Relaxed point defects in PtGe64 (R-3m)

Each is one defect in a periodic cell, named by the atoms that it adds and removes. Nearby atoms may have rearranged, and its site needn't be the most stable one. Unless it was free, the lattice is the bulk crystal's, which may come from another functional.

Sb in place of one Pt atom (Ge64Sb), relaxed in r2SCAN:
65
Lattice="-8.0598 -4.6533 -6.5814 -8.0598 4.6533 6.5814 0 9.3066 -6.5814" pbc="T T T"
Ge -8.075 2.275 -10.316
Ge -10.103 5.795 -10.289
Ge -6.051 5.809 -10.027
Ge -8.131 4.587 -9.386
Ge -14.058 7.776 -7.168
Ge -8.288 -2.207 -7.098
Ge -10.112 1.173 -7.017
Ge -6.001 1.169 -7.013
Ge -12.097 4.595 -7.012
Ge -4.048 4.635 -6.998
Ge -10.064 8.119 -7.015
Ge -6.054 8.137 -6.972
Ge -2.025 8.088 -7.015
Ge -8.109 4.612 -6.939
Ge -8.073 0.084 -6.174
Ge -10.114 3.458 -6.151
Ge -6.064 3.481 -6.178
Ge -12.025 6.894 -6.182
Ge -8.062 6.953 -6.189
Ge -4.046 6.958 -6.185
Sb -15.194 9.62 -5.818
Ge -5.929 -1.945 -5.713
Ge -4.003 0.015 -3.75
Ge -12.086 -0.02 -3.736
Ge -8.091 0.003 -3.699
Ge -14.105 3.473 -3.723
Ge -10.098 3.47 -3.703
Ge -6.058 3.47 -3.716
Ge -2.038 3.474 -3.715
Ge -12.107 6.941 -3.72
Ge -4.041 6.949 -3.722
Ge -8.064 6.952 -3.738
Ge -6.062 10.417 -3.739
Ge -10.075 10.453 -3.723
Ge -10.092 -1.187 -2.893
Ge -6.037 -1.092 -2.851
Ge -12.1 2.3 -2.908
Ge -8.081 2.323 -2.884
Ge -4.048 2.317 -2.886
Ge -14.122 5.792 -2.893
Ge -10.074 5.804 -2.911
Ge -6.055 5.793 -2.897
Ge -2.031 5.794 -2.893
Ge -12.052 9.256 -2.881
Ge -8.077 9.263 -2.909
Ge -4.048 9.273 -2.896
Ge -12 2.361 -0.469
Ge -10.006 5.859 -0.455
Ge -8.098 9.168 -0.452
Ge -8.089 2.31 -0.423
Ge -4.123 2.311 -0.43
Ge -6.039 5.782 -0.43
Ge -11.967 4.711 0.341
Ge -10.077 1.132 0.396
Ge -6.102 1.142 0.401
Ge -2.143 1.13 0.393
Ge -8.051 4.636 0.394
Ge -4.037 4.629 0.385
Ge -10.106 8.12 0.406
Ge -6.054 8.096 0.394
Ge -8.1 11.441 0.351
Ge -8.078 4.615 2.86
Ge -6.04 3.439 3.59
Ge -8.067 6.955 3.627
Ge -10.092 3.465 3.688

Sb in place of one Ge atom (Ge63PtSb), relaxed in r2SCAN:
65
Lattice="-8.0598 -4.6533 -6.5814 -8.0598 4.6533 6.5814 0 9.3066 -6.5814" pbc="T T T"
Pt -8.071 4.661 -13.023
Ge -10.103 5.838 -10.265
Ge -8.064 2.297 -10.25
Ge -6.019 5.842 -10.25
Ge -8.062 4.658 -9.516
Ge -8.124 -2.179 -7.029
Ge -10.061 1.161 -6.98
Ge -6.039 1.169 -6.977
Ge -12.062 4.599 -6.98
Ge -8.05 4.652 -7.039
Ge -4.026 4.652 -6.977
Sb -13.929 8.045 -7.041
Ge -6.032 8.138 -6.981
Ge -2.173 8.135 -7.029
Ge -10.01 8.154 -6.979
Ge -10.038 3.476 -6.181
Ge -6.048 3.497 -6.186
Ge -8.025 6.962 -6.181
Ge -8.054 0.064 -6.093
Ge -4.078 6.949 -6.094
Ge -11.847 6.845 -6.023
Ge -12.049 0.012 -3.756
Ge -6.031 10.435 -3.756
Ge -4.036 -0.004 -3.732
Ge -14.106 3.5 -3.718
Ge -10.057 3.494 -3.716
Ge -6.053 3.499 -3.72
Ge -2.011 3.505 -3.732
Ge -8.05 6.969 -3.716
Ge -10.081 10.473 -3.718
Ge -8.052 0.004 -3.64
Ge -12.068 6.972 -3.592
Ge -4.025 6.978 -3.64
Ge -10.077 -1.16 -2.856
Ge -12.085 2.334 -2.937
Ge -8.055 2.34 -2.862
Ge -4.029 2.331 -2.947
Ge -14.108 5.802 -2.854
Ge -6.05 5.812 -2.862
Ge -12.075 9.323 -2.855
Ge -8.059 9.306 -2.937
Ge -4.03 9.314 -2.856
Ge -6.026 -1.154 -2.849
Ge -10.041 5.802 -2.845
Ge -2.01 5.803 -2.849
Ge -12.028 2.36 -0.483
Ge -4.103 2.373 -0.495
Ge -8.053 9.243 -0.483
Ge -8.063 2.34 -0.398
Ge -10.056 5.809 -0.389
Ge -6.054 5.82 -0.398
Ge -10.069 1.166 0.409
Ge -6.054 1.154 0.377
Ge -2.162 1.257 0.447
Ge -12.081 4.661 0.392
Ge -8.056 4.655 0.449
Ge -4.024 4.673 0.377
Ge -10.073 8.137 0.392
Ge -6.04 8.144 0.409
Ge -14.049 1.387 0.468
Ge -8.224 11.479 0.468
Ge -8.084 4.672 2.916
Ge -6.015 3.478 3.51
Ge -10.105 3.48 3.685
Ge -8.062 7.018 3.685

Li in place of one Pt atom (Ge64Li), relaxed in r2SCAN:
65
Lattice="-8.0598 -4.6533 -6.5814 -8.0598 4.6533 6.5814 0 9.3066 -6.5814" pbc="T T T"
Li -8.054 4.652 -11.948
Ge -8.056 2.31 -10.287
Ge -10.087 5.828 -10.287
Ge -6.024 5.829 -10.288
Ge -8.056 4.656 -9.397
Ge -8.056 -2.305 -7.024
Ge -10.07 1.165 -7.011
Ge -6.042 1.165 -7.011
Ge -12.086 4.656 -7.011
Ge -4.026 4.657 -7.011
Ge -14.084 8.136 -7.024
Ge -10.072 8.145 -7.011
Ge -6.04 8.145 -7.011
Ge -2.028 8.136 -7.023
Ge -8.056 4.655 -6.946
Ge -8.056 0.012 -6.181
Ge -10.083 3.485 -6.181
Ge -6.029 3.485 -6.18
Ge -12.078 6.977 -6.181
Ge -8.056 6.996 -6.18
Ge -4.035 6.977 -6.181
Ge -12.086 0.001 -3.719
Ge -8.056 0.008 -3.718
Ge -4.026 0.001 -3.719
Ge -14.102 3.493 -3.719
Ge -10.068 3.494 -3.718
Ge -6.044 3.494 -3.717
Ge -2.01 3.493 -3.719
Ge -12.081 6.979 -3.718
Ge -8.056 6.979 -3.717
Ge -4.031 6.979 -3.718
Ge -10.072 10.473 -3.719
Ge -6.04 10.473 -3.719
Ge -10.068 -1.15 -2.894
Ge -6.044 -1.15 -2.895
Ge -12.084 2.33 -2.913
Ge -8.056 2.331 -2.896
Ge -4.028 2.33 -2.913
Ge -14.09 5.816 -2.894
Ge -10.069 5.818 -2.896
Ge -6.043 5.818 -2.896
Ge -2.022 5.816 -2.895
Ge -12.078 9.301 -2.895
Ge -8.056 9.307 -2.913
Ge -4.034 9.301 -2.895
Ge -12.033 2.359 -0.451
Ge -4.078 2.359 -0.451
Ge -8.056 9.248 -0.451
Ge -8.056 2.332 -0.431
Ge -10.068 5.817 -0.431
Ge -6.044 5.817 -0.431
Ge -14.034 1.204 0.367
Ge -10.058 1.16 0.398
Ge -6.054 1.16 0.397
Ge -2.078 1.204 0.367
Ge -12.084 4.67 0.398
Ge -8.056 4.655 0.392
Ge -4.028 4.67 0.398
Ge -10.082 8.137 0.397
Ge -6.03 8.137 0.398
Ge -8.056 11.558 0.367
Ge -8.056 4.656 2.856
Ge -10.068 3.494 3.674
Ge -6.044 3.494 3.673
Ge -8.056 6.979 3.673

Li in place of one Ge atom (Ge63LiPt), relaxed in r2SCAN:
65
Lattice="-8.0598 -4.6533 -6.5814 -8.0598 4.6533 6.5814 0 9.3066 -6.5814" pbc="T T T"
Ge -8.082 2.354 -10.23
Ge -10.081 5.82 -10.206
Ge -6.08 5.823 -10.23
Ge -8.073 4.661 -9.374
Ge -13.478 7.782 -8.615
Ge -6.056 1.184 -6.965
Ge -4.054 4.652 -6.965
Ge -8.108 -2.272 -6.921
Ge -10.075 1.194 -6.916
Ge -12.061 4.623 -6.933
Ge -8.071 4.66 -6.906
Ge -10.034 8.133 -6.933
Ge -6.072 8.129 -6.916
Ge -2.086 8.158 -6.921
Ge -12.153 7.017 -6.397
Ge -8.066 0.051 -6.098
Ge -10.072 3.492 -6.061
Ge -6.055 3.496 -6.102
Ge -8.06 6.976 -6.061
Ge -4.077 6.959 -6.098
Ge -12.169 7.026 -3.818
Ge -8.028 0.045 -3.64
Ge -4.081 0.025 -3.641
Ge -14.137 3.494 -3.628
Ge -10.104 3.504 -3.599
Ge -6.077 3.508 -3.628
Ge -2.063 3.522 -3.641
Ge -4.053 6.93 -3.64
Ge -8.087 6.998 -3.599
Ge -10.094 10.496 -3.628
Ge -12.035 -0.021 -3.513
Ge -5.999 10.433 -3.513
Ge -14.12 5.84 -2.86
Ge -10.147 5.858 -2.862
Ge -12.118 9.308 -2.86
Ge -9.981 -1.149 -2.814
Ge -6.061 -1.145 -2.815
Ge -12.119 2.331 -2.783
Ge -4.07 2.35 -2.807
Ge -8.076 2.357 -2.774
Ge -6.079 5.815 -2.774
Ge -2.039 5.821 -2.815
Ge -3.996 9.219 -2.814
Ge -8.078 9.33 -2.783
Ge -10.143 5.856 -0.361
Ge -12.146 2.29 -0.323
Ge -4.063 2.346 -0.328
Ge -8.091 2.351 -0.294
Ge -6.081 5.831 -0.294
Ge -8.056 9.374 -0.323
Ge -14.195 1.12 0.466
Ge -6.063 1.144 0.52
Ge -10.103 1.153 0.489
Ge -2.053 1.185 0.49
Ge -12.139 4.649 0.479
Ge -4.022 4.679 0.52
Ge -10.095 8.188 0.479
Ge -6.05 8.173 0.489
Ge -8.067 11.733 0.466
Ge -8.137 4.698 0.562
Li -6.082 3.511 1.796
Ge -8.064 4.656 3.154
Ge -10.149 3.525 3.764
Ge -8.127 7.027 3.764
Pt -7.255 4.189 5.558
